Relaxed structures from a DFT study of the aqueous cleavage of the Si-Si bond of Si(SiH3)(OH)2-SiH3 (a cluster model of silicon) by F⁻ with NH4⁺; 3 further explicit waters, its parts already together

They can include metastable forms and fragments. Learned potentials proposed many of the starting structures.

The reactants' complex (1 F, 18 H, 1 N, 5 O and 3 Si atoms, singlet), relaxed in B3LYP-D4 in a continuum of water:
28
pbc="F F F"
O -0.193 -0.146 -1.392
Si -0.029 1.257 -0.52
O -0.24 1.002 1.105
Si 2.132 2.13 -0.89
Si -1.797 2.638 -1.213
F 1.032 -2.544 1.508
N -1.465 -1.66 1.513
O -2.408 -1.766 -1.199
O 1.563 -2.064 -0.962
O 1.748 -0.218 2.384
H 0.507 -0.859 -1.271
H 0.533 0.615 1.612
H 2.344 3.382 -0.114
H 2.339 2.437 -2.332
H 3.17 1.146 -0.473
H -1.707 2.913 -2.672
H -1.764 3.937 -0.489
H -3.104 1.979 -0.939
H -1.329 -0.641 1.605
H -1.93 -1.836 0.599
H -0.504 -2.109 1.528
H -2.044 -2.013 2.28
H -1.68 -1.126 -1.381
H -3.226 -1.273 -1.363
H 2.478 -1.749 -1.011
H 1.407 -2.284 0.005
H 2.617 0.001 2.015
H 1.551 -1.148 2.069

The products' complex (1 F, 18 H, 1 N, 5 O and 3 Si atoms, singlet), relaxed in B3LYP-D4 in a continuum of water:
28
pbc="F F F"
O -1 0.864 0.368
Si 0.244 1.845 0.266
O 0.963 1.935 -1.211
Si -0.187 4.04 0.968
Si 2.523 -1.586 0.113
F 1.431 1.308 1.283
N -1.037 -1.162 2.1
O -1.523 -3.124 0.072
O 0.533 -0.078 -2.987
O -1.607 -0.866 -1.486
H 1.109 -1.403 -0.277
H 0.828 1.205 -1.872
H -0.667 4.062 2.378
H -1.246 4.661 0.124
H 1.019 4.911 0.889
H 3.354 -0.497 -0.453
H 2.637 -1.591 1.592
H 3.009 -2.888 -0.412
H -1.01 -0.297 1.461
H -0.152 -1.254 2.608
H -1.184 -1.999 1.497
H -1.801 -1.084 2.778
H -0.742 -3.64 -0.179
H -1.558 -2.378 -0.577
H -0.289 -0.434 -2.565
H 0.251 0.262 -3.849
H -2.48 -0.653 -1.849
H -1.418 -0.161 -0.782

An intermediate (1 F, 18 H, 1 N, 5 O and 3 Si atoms, singlet), relaxed in B3LYP-D4 in a continuum of water:
28
pbc="F F F"
O 1.03 -0.691 0.232
Si 1.211 1.022 0.246
O -0.544 1.253 0.406
Si 1.284 2.182 -1.805
Si 1.796 1.994 2.314
F 2.992 0.767 -0.015
N -0.908 -1.713 -1.583
O -0.687 -1.813 2.064
O -2.329 0.734 -1.533
O -2.163 -3.377 0.365
H 1.882 -1.15 0.176
H -0.937 0.895 1.217
H 2.273 3.299 -1.753
H -0.002 2.781 -2.267
H 1.745 1.274 -2.898
H 2.447 3.322 2.109
H 2.779 1.164 3.07
H 0.643 2.234 3.233
H -0.596 -2.132 -2.464
H -1.446 -2.405 -1.017
H -0.091 -1.402 -1.015
H -1.501 -0.874 -1.763
H -0.168 -2.275 2.74
H -0.021 -1.426 1.445
H -2.216 1.381 -2.246
H -1.68 1.007 -0.827
H -3.103 -3.191 0.51
H -1.687 -2.86 1.062

An intermediate (1 F, 18 H, 1 N, 5 O and 3 Si atoms, singlet), relaxed in B3LYP-D4 in a continuum of water:
28
pbc="F F F"
O -2.081 -0.676 0.112
Si -1.304 -0.668 -1.328
O 0.223 -1.236 -1.207
Si -1.448 1.47 -2.264
Si 2.467 0.939 -1.838
F -2.095 -1.724 -2.289
N 1.209 0.88 1.718
O 1.092 -1.946 1.288
O -1.531 1.546 1.715
O -1.503 -2.479 1.954
H -1.914 -1.403 0.787
H 0.988 -0.562 -1.475
H -0.674 2.429 -1.438
H -0.911 1.464 -3.648
H -2.87 1.905 -2.302
H 2.33 1.996 -2.923
H 3.94 0.611 -2.034
H 2.635 1.895 -0.655
H 1.704 1.208 2.553
H 1.654 1.285 0.88
H 0.203 1.173 1.761
H 1.262 -0.16 1.659
H 0.866 -1.817 0.334
H 1.86 -2.537 1.308
H -1.855 0.777 1.193
H -1.96 1.466 2.58
H -1.765 -3.384 1.726
H -0.523 -2.452 1.832
